Relaxed structures from a DFT study of interstitial Co at the Lomer edge dislocation in Si (Fd-3m)

They can include metastable forms and reference structures, such as a clean host or a free molecule. Learned potentials proposed many of the starting structures, and made any amorphous part.

The defect in the dipole's cell (CoSi560, charge -1), relaxed in r2SCAN:
561
Lattice="19.118 -19.3038 -1.9265 19.1181 19.3038 1.9234 0 0 15.3992" pbc="T T T"
Si 19.212 -17.241 -0.003
Si 21.226 -15.861 -0.003
Si 17.417 -15.815 -0.014
Si 15.893 -11.683 -0.002
Si 19.632 -11.735 -0.003
Si 23.47 -11.73 -0.005
Si 12.126 -11.561 -0.001
Si 25.446 -10.366 -0.004
Si 10.195 -10.296 -0.001
Si 14.049 -10.296 -0.002
Si 17.781 -10.32 -0.002
Si 21.552 -10.342 -0.003
Si 8.274 -6.475 -0.001
Si 12.113 -6.474 -0.001
Si 15.822 -6.312 -0.002
Si 19.524 -6.195 -0.003
Si 23.388 -6.165 -0.003
Si 27.347 -6.021 0.008
Si 31.277 -6.017 0.022
Si 10.193 -5.239 -0.001
Si 6.492 -5.024 -0.001
Si 13.895 -5.024 -0.002
Si 17.571 -4.815 -0.002
Si 21.385 -4.805 -0.002
Si 25.274 -4.735 -0.001
Si 33.345 -4.724 0.016
Si 29.308 -4.546 0.033
Si 9.002 -1.244 -0.001
Si 11.384 -1.244 -0.001
Si 5.414 -0.763 0
Si 14.97 -0.763 -0.002
Si 1.545 -0.705 0.001
Si 18.838 -0.706 -0.002
Si 22.706 -0.661 -0.004
Si 35.908 -0.663 0.002
Si 26.623 -0.529 -0.01
Si 31.945 -0.579 0.07
Si 18.874 -18.586 1.924
Si 17.591 -14.475 1.923
Si 21.401 -14.491 1.923
Si 19.539 -13.099 1.923
Si 23.399 -13.13 1.922
Si 15.827 -12.994 1.924
Si 10.194 -9.015 1.924
Si 14.048 -9.012 1.924
Si 17.78 -8.985 1.923
Si 21.55 -8.952 1.923
Si 25.448 -8.933 1.919
Si 29.31 -8.919 1.923
Si 8.263 -7.749 1.924
Si 12.125 -7.749 1.924
Si 15.891 -7.624 1.924
Si 19.623 -7.562 1.923
Si 23.467 -7.566 1.923
Si 27.366 -7.478 1.928
Si 10.194 -3.993 1.924
Si 6.588 -3.723 1.924
Si 13.8 -3.723 1.924
Si 17.375 -3.459 1.923
Si 21.187 -3.435 1.923
Si 25.097 -3.338 1.919
Si 33.515 -3.332 1.947
Si 8.507 -2.477 1.924
Si 11.881 -2.478 1.924
Si 4.996 -2.097 1.925
Si 15.392 -2.096 1.923
Si 19.179 -2.05 1.923
Si 23.016 -2.016 1.922
Si 35.604 -2.016 1.929
Si 26.96 -1.885 1.904
Si 7.944 1.9 1.923
Si 12.446 1.899 1.924
Si 3.948 2.027 1.923
Si 16.445 2.026 1.923
Si 20.302 2.059 1.923
Si 24.094 2.104 1.923
Si 34.567 2.133 1.903
Si 27.633 2.464 1.935
Si 31.005 2.472 1.928
Si 10.195 3.117 1.923
Si 6.05 3.349 1.923
Si 14.34 3.347 1.924
Si 18.287 3.441 1.923
Si 22.112 3.465 1.923
Si 25.708 3.711 1.928
Si 32.931 3.717 1.922
Si 29.316 3.986 1.925
Si 8.259 7.491 1.923
Si 12.131 7.49 1.923
Si 16.04 7.569 1.92
Si 19.879 7.565 1.923
Si 23.615 7.62 1.923
Si 27.382 7.742 1.923
Si 10.194 8.936 1.925
Si 14.064 8.933 1.919
Si 17.957 8.958 1.922
Si 21.726 8.983 1.923
Si 25.459 9.007 1.923
Si 23.683 12.992 1.923
Si 16.112 13.144 1.928
Si 19.978 13.11 1.924
Si 18.117 14.502 1.928
Si 21.932 14.488 1.924
Si 29.125 -3.122 1.961
Si 31.652 -1.887 2.062
Si 21.226 -15.861 3.849
Si 15.893 -11.682 3.85
Si 19.632 -11.735 3.85
Si 23.471 -11.729 3.848
Si 12.127 -11.561 3.849
Si 25.448 -10.364 3.848
Si 10.195 -10.296 3.849
Si 14.049 -10.296 3.849
Si 17.782 -10.32 3.849
Si 21.552 -10.341 3.848
Si 8.275 -6.475 3.85
Si 12.113 -6.474 3.849
Si 15.821 -6.312 3.849
Si 19.522 -6.195 3.848
Si 23.389 -6.163 3.848
Si 31.293 -6.081 3.848
Si 27.343 -6.024 3.847
Si 10.194 -5.239 3.849
Si 6.494 -5.024 3.85
Si 13.894 -5.024 3.849
Si 17.57 -4.815 3.848
Si 21.382 -4.805 3.848
Si 33.35 -4.754 3.848
Si 25.272 -4.728 3.848
Si 29.327 -4.665 3.85
Si 9.005 -1.244 3.849
Si 11.385 -1.244 3.849
Si 5.422 -0.762 3.85
Si 14.969 -0.762 3.848
Si 1.562 -0.702 3.85
Si 18.837 -0.705 3.848
Si 22.703 -0.66 3.848
Si 35.939 -0.649 3.847
Si 26.631 -0.546 3.848
Si 32.131 -0.458 3.848
Si 7.553 0.549 3.849
Si 12.838 0.549 3.849
Si 3.619 0.674 3.85
Si 16.776 0.672 3.848
Si 20.645 0.716 3.848
Si 24.515 0.772 3.848
Si 34.191 0.854 3.846
Si 28.141 1.207 3.848
Si 30.538 1.221 3.848
Si 10.195 4.578 3.849
Si 6.174 4.746 3.849
Si 14.216 4.745 3.849
Si 18.109 4.81 3.848
Si 21.924 4.82 3.849
Si 25.61 5.019 3.848
Si 33.019 5.019 3.848
Si 29.315 5.235 3.848
Si 8.233 6.043 3.849
Si 12.156 6.042 3.849
Si 16.11 6.17 3.848
Si 19.974 6.199 3.848
Si 23.682 6.307 3.848
Si 27.393 6.468 3.848
Si 31.236 6.468 3.847
Si 17.959 10.347 3.847
Si 21.727 10.319 3.848
Si 25.459 10.291 3.848
Si 14.068 10.362 3.841
Si 16.045 11.733 3.848
Si 19.884 11.741 3.848
Si 23.616 11.679 3.848
Si 12.147 11.804 3.849
Si 22.131 15.845 3.849
Si 19.212 -17.241 3.85
Si 17.417 -15.815 3.861
Co 30.104 -2.554 3.852
Si 18.318 15.872 3.853
Si 20.328 17.254 3.851
Si 31.652 -1.887 5.633
Si 33.515 -3.332 5.749
Si 29.121 -3.127 5.738
Si 18.853 -18.588 5.772
Si 17.594 -14.471 5.784
Si 21.4 -14.491 5.775
Si 19.541 -13.096 5.779
Si 23.399 -13.131 5.774
Si 15.826 -12.995 5.775
Si 10.195 -9.016 5.775
Si 14.048 -9.013 5.775
Si 17.78 -8.985 5.775
Si 21.55 -8.952 5.774
Si 25.448 -8.932 5.776
Si 29.31 -8.919 5.773
Si 8.264 -7.75 5.775
Si 12.125 -7.749 5.775
Si 15.89 -7.624 5.775
Si 19.623 -7.562 5.774
Si 23.467 -7.566 5.773
Si 27.367 -7.477 5.767
Si 10.194 -3.993 5.774
Si 6.588 -3.722 5.774
Si 13.8 -3.723 5.774
Si 17.374 -3.458 5.773
Si 21.186 -3.434 5.773
Si 25.096 -3.338 5.776
Si 8.507 -2.477 5.774
Si 11.88 -2.478 5.775
Si 4.996 -2.096 5.774
Si 15.392 -2.096 5.774
Si 19.178 -2.05 5.774
Si 23.015 -2.015 5.774
Si 35.604 -2.016 5.766
Si 26.959 -1.886 5.791
Si 7.944 1.9 5.775
Si 12.446 1.899 5.774
Si 3.948 2.027 5.776
Si 16.445 2.026 5.774
Si 20.302 2.059 5.774
Si 24.094 2.104 5.774
Si 34.566 2.132 5.79
Si 27.632 2.464 5.761
Si 31.005 2.472 5.769
Si 10.194 3.116 5.775
Si 6.05 3.349 5.775
Si 14.341 3.347 5.774
Si 18.287 3.441 5.774
Si 22.112 3.465 5.774
Si 25.708 3.712 5.769
Si 32.931 3.717 5.773
Si 29.316 3.986 5.77
Si 8.258 7.49 5.774
Si 12.131 7.49 5.774
Si 16.038 7.571 5.774
Si 19.878 7.565 5.774
Si 23.615 7.62 5.773
Si 27.382 7.742 5.773
Si 10.193 8.934 5.774
Si 14.061 8.936 5.774
Si 17.957 8.959 5.774
Si 21.726 8.983 5.773
Si 25.459 9.007 5.773
Si 23.686 12.992 5.773
Si 16.121 13.131 5.774
Si 19.984 13.108 5.774
Si 18.124 14.497 5.774
Si 21.936 14.488 5.774
Si 31.944 -0.58 7.625
Si 19.201 -17.248 7.698
Si 21.217 -15.864 7.698
Si 17.387 -15.845 7.696
Si 15.891 -11.684 7.701
Si 19.632 -11.734 7.703
Si 23.47 -11.73 7.7
Si 12.125 -11.563 7.7
Si 25.446 -10.365 7.7
Si 10.194 -10.297 7.7
Si 14.048 -10.297 7.7
Si 17.78 -10.321 7.7
Si 21.552 -10.341 7.701
Si 8.273 -6.474 7.7
Si 12.113 -6.473 7.699
Si 15.822 -6.311 7.699
Si 19.524 -6.194 7.699
Si 23.389 -6.164 7.698
Si 27.348 -6.02 7.688
Si 31.277 -6.016 7.675
Si 10.193 -5.238 7.699
Si 6.492 -5.024 7.699
Si 13.895 -5.024 7.699
Si 17.571 -4.815 7.698
Si 21.385 -4.804 7.698
Si 25.274 -4.735 7.696
Si 33.345 -4.723 7.68
Si 29.308 -4.546 7.666
Si 9.002 -1.243 7.699
Si 11.383 -1.244 7.7
Si 5.414 -0.763 7.7
Si 14.97 -0.762 7.699
Si 1.545 -0.705 7.699
Si 18.838 -0.705 7.7
Si 22.705 -0.66 7.701
Si 35.908 -0.663 7.692
Si 26.624 -0.529 7.706
Si 7.548 0.548 7.7
Si 12.837 0.548 7.699
Si 3.608 0.672 7.7
Si 16.776 0.672 7.699
Si 20.646 0.715 7.7
Si 24.508 0.781 7.707
Si 34.088 0.757 7.68
Si 28.117 1.234 7.69
Si 30.502 1.223 7.685
Si 10.195 4.579 7.7
Si 6.174 4.746 7.7
Si 14.216 4.745 7.7
Si 18.109 4.811 7.7
Si 21.924 4.82 7.699
Si 25.612 5.015 7.694
Si 33.016 5.019 7.697
Si 29.313 5.231 7.696
Si 8.233 6.043 7.7
Si 12.156 6.042 7.7
Si 16.109 6.171 7.701
Si 19.974 6.199 7.699
Si 23.684 6.305 7.697
Si 27.394 6.467 7.698
Si 31.233 6.468 7.698
Si 17.959 10.348 7.701
Si 21.727 10.319 7.699
Si 25.459 10.29 7.699
Si 14.068 10.362 7.708
Si 16.045 11.733 7.7
Si 19.884 11.741 7.699
Si 23.617 11.679 7.699
Si 12.147 11.804 7.7
Si 22.131 15.845 7.698
Si 18.318 15.873 7.695
Si 20.328 17.255 7.696
Si 18.848 -18.592 9.623
Si 17.577 -14.492 9.623
Si 21.396 -14.494 9.624
Si 19.529 -13.109 9.623
Si 23.395 -13.132 9.624
Si 15.822 -13.001 9.624
Si 10.193 -9.015 9.624
Si 14.047 -9.012 9.624
Si 17.78 -8.984 9.624
Si 21.551 -8.949 9.623
Si 25.45 -8.925 9.621
Si 29.312 -8.91 9.618
Si 8.262 -7.749 9.624
Si 12.124 -7.748 9.624
Si 15.89 -7.624 9.624
Si 19.623 -7.561 9.623
Si 23.466 -7.563 9.623
Si 27.372 -7.467 9.617
Si 10.192 -3.992 9.624
Si 6.583 -3.722 9.624
Si 13.802 -3.722 9.624
Si 17.383 -3.458 9.623
Si 21.209 -3.433 9.623
Si 25.156 -3.337 9.621
Si 33.46 -3.337 9.615
Si 29.312 -3.106 9.611
Si 8.504 -2.477 9.624
Si 11.881 -2.478 9.624
Si 4.987 -2.097 9.624
Si 15.397 -2.096 9.623
Si 19.191 -2.05 9.623
Si 23.048 -2.016 9.623
Si 35.569 -2.015 9.618
Si 27.05 -1.889 9.619
Si 31.566 -1.887 9.598
Si 7.94 1.899 9.625
Si 12.445 1.899 9.625
Si 3.941 2.025 9.625
Si 16.445 2.026 9.624
Si 20.301 2.059 9.625
Si 24.09 2.108 9.629
Si 34.519 2.088 9.612
Si 27.623 2.469 9.617
Si 31.001 2.458 9.614
Si 10.193 3.117 9.625
Si 6.045 3.348 9.625
Si 14.339 3.347 9.625
Si 18.286 3.441 9.625
Si 22.108 3.468 9.627
Si 25.702 3.717 9.622
Si 32.921 3.711 9.619
Si 29.316 3.98 9.619
Si 8.258 7.491 9.626
Si 12.13 7.491 9.625
Si 16.039 7.57 9.629
Si 19.878 7.566 9.624
Si 23.616 7.619 9.622
Si 27.382 7.74 9.624
Si 10.194 8.937 9.623
Si 14.063 8.933 9.63
Si 17.956 8.959 9.626
Si 21.727 8.982 9.623
Si 25.46 9.006 9.624
Si 23.682 12.993 9.623
Si 16.112 13.144 9.62
Si 19.978 13.11 9.624
Si 18.117 14.503 9.62
Si 21.932 14.488 9.623
Si 19.2 -17.248 11.548
Si 21.216 -15.865 11.547
Si 17.387 -15.846 11.55
Si 15.891 -11.684 11.547
Si 19.632 -11.735 11.543
Si 23.471 -11.727 11.547
Si 12.125 -11.563 11.547
Si 25.449 -10.359 11.547
Si 10.194 -10.297 11.548
Si 14.047 -10.297 11.547
Si 17.78 -10.322 11.547
Si 21.552 -10.341 11.545
Si 8.273 -6.474 11.549
Si 12.113 -6.473 11.549
Si 15.823 -6.31 11.548
Si 19.526 -6.193 11.548
Si 23.394 -6.161 11.548
Si 27.349 -6.026 11.548
Si 31.271 -6.022 11.548
Si 10.192 -5.238 11.549
Si 6.49 -5.024 11.549
Si 13.895 -5.023 11.548
Si 17.574 -4.815 11.548
Si 21.39 -4.804 11.548
Si 25.284 -4.733 11.548
Si 33.336 -4.727 11.548
Si 29.307 -4.558 11.549
Si 9.002 -1.244 11.549
Si 11.383 -1.244 11.549
Si 5.411 -0.764 11.549
Si 14.972 -0.763 11.548
Si 1.54 -0.707 11.549
Si 18.843 -0.707 11.548
Si 22.715 -0.664 11.548
Si 35.902 -0.667 11.547
Si 31.961 -0.552 11.547
Si 26.658 -0.545 11.548
Si 7.546 0.547 11.549
Si 12.838 0.547 11.549
Si 3.604 0.67 11.55
Si 16.779 0.671 11.548
Si 20.652 0.713 11.548
Si 24.523 0.77 11.548
Si 34.093 0.766 11.547
Si 28.12 1.241 11.547
Si 30.504 1.237 11.548
Si 6.171 4.746 11.55
Si 21.92 4.825 11.549
Si 25.61 5.018 11.548
Si 33.014 5.009 11.547
Si 29.316 5.223 11.547
Si 19.971 6.202 11.55
Si 23.683 6.307 11.548
Si 27.397 6.463 11.548
Si 31.233 6.463 11.547
Si 21.725 10.319 11.548
Si 25.457 10.291 11.548
Si 14.054 10.383 11.545
Si 17.954 10.353 11.549
Si 16.038 11.744 11.547
Si 19.881 11.742 11.548
Si 23.614 11.68 11.548
Si 12.129 11.844 11.539
Si 22.118 15.845 11.548
Si 18.291 15.872 11.547
Si 20.31 17.254 11.547
Si 10.193 4.579 11.55
Si 14.215 4.746 11.55
Si 18.109 4.811 11.551
Si 8.232 6.044 11.55
Si 12.154 6.044 11.55
Si 16.109 6.17 11.553
Si 18.853 -18.589 13.474
Si 17.594 -14.472 13.462
Si 21.4 -14.492 13.47
Si 19.54 -13.097 13.466
Si 23.398 -13.132 13.47
Si 15.826 -12.996 13.472
Si 10.194 -9.016 13.473
Si 14.048 -9.013 13.472
Si 17.78 -8.985 13.472
Si 21.549 -8.953 13.47
Si 25.449 -8.926 13.474
Si 29.312 -8.91 13.477
Si 8.263 -7.75 13.473
Si 12.124 -7.749 13.473
Si 15.89 -7.625 13.472
Si 19.623 -7.562 13.472
Si 23.465 -7.566 13.471
Si 27.372 -7.467 13.479
Si 10.192 -3.992 13.474
Si 6.583 -3.722 13.474
Si 13.802 -3.722 13.473
Si 17.383 -3.458 13.473
Si 21.209 -3.433 13.473
Si 25.156 -3.337 13.474
Si 33.46 -3.337 13.481
Si 29.312 -3.106 13.486
Si 8.504 -2.477 13.473
Si 11.881 -2.478 13.474
Si 4.987 -2.097 13.475
Si 15.397 -2.096 13.473
Si 19.191 -2.051 13.473
Si 23.048 -2.016 13.473
Si 35.569 -2.016 13.476
Si 27.05 -1.889 13.477
Si 31.566 -1.886 13.498
Si 7.94 1.898 13.473
Si 12.445 1.898 13.473
Si 3.94 2.024 13.474
Si 16.445 2.025 13.473
Si 20.302 2.057 13.472
Si 24.09 2.108 13.468
Si 34.519 2.087 13.481
Si 27.623 2.469 13.477
Si 31.001 2.458 13.482
Si 10.192 3.116 13.473
Si 6.045 3.347 13.473
Si 14.339 3.346 13.474
Si 18.288 3.438 13.473
Si 22.109 3.468 13.47
Si 25.702 3.717 13.473
Si 32.921 3.71 13.476
Si 29.316 3.98 13.476
Si 8.26 7.495 13.474
Si 12.129 7.496 13.474
Si 16.033 7.579 13.474
Si 19.876 7.568 13.474
Si 23.615 7.619 13.474
Si 27.382 7.74 13.472
Si 10.194 8.945 13.474
Si 14.054 8.95 13.474
Si 17.954 8.963 13.474
Si 21.726 8.983 13.473
Si 25.459 9.006 13.472
Si 23.68 12.994 13.473
Si 16.108 13.145 13.474
Si 19.975 13.111 13.473
Si 18.112 14.502 13.473
Si 21.928 14.489 13.473
Si 7.548 0.548 15.399
Si 12.837 0.548 15.398
Si 3.608 0.671 15.399
Si 16.776 0.672 15.397
Si 20.647 0.714 15.397
Si 24.508 0.781 15.389
Si 34.089 0.758 15.414
Si 28.117 1.234 15.404
Si 30.502 1.224 15.411
Si 10.194 4.579 15.397
Si 6.174 4.747 15.397
Si 14.216 4.746 15.398
Si 18.11 4.81 15.396
Si 21.925 4.82 15.397
Si 25.612 5.015 15.401
Si 33.016 5.019 15.397
Si 29.313 5.231 15.398
Si 8.234 6.044 15.397
Si 12.155 6.044 15.397
Si 16.11 6.17 15.395
Si 19.974 6.199 15.397
Si 23.685 6.305 15.399
Si 27.394 6.466 15.397
Si 31.233 6.468 15.397
Si 21.724 10.32 15.398
Si 25.458 10.291 15.397
Si 14.054 10.383 15.403
Si 17.954 10.353 15.399
Si 16.038 11.744 15.401
Si 19.88 11.743 15.398
Si 23.615 11.679 15.397
Si 12.128 11.844 15.409
Si 22.118 15.845 15.398
Si 18.291 15.872 15.4
Si 20.31 17.254 15.399
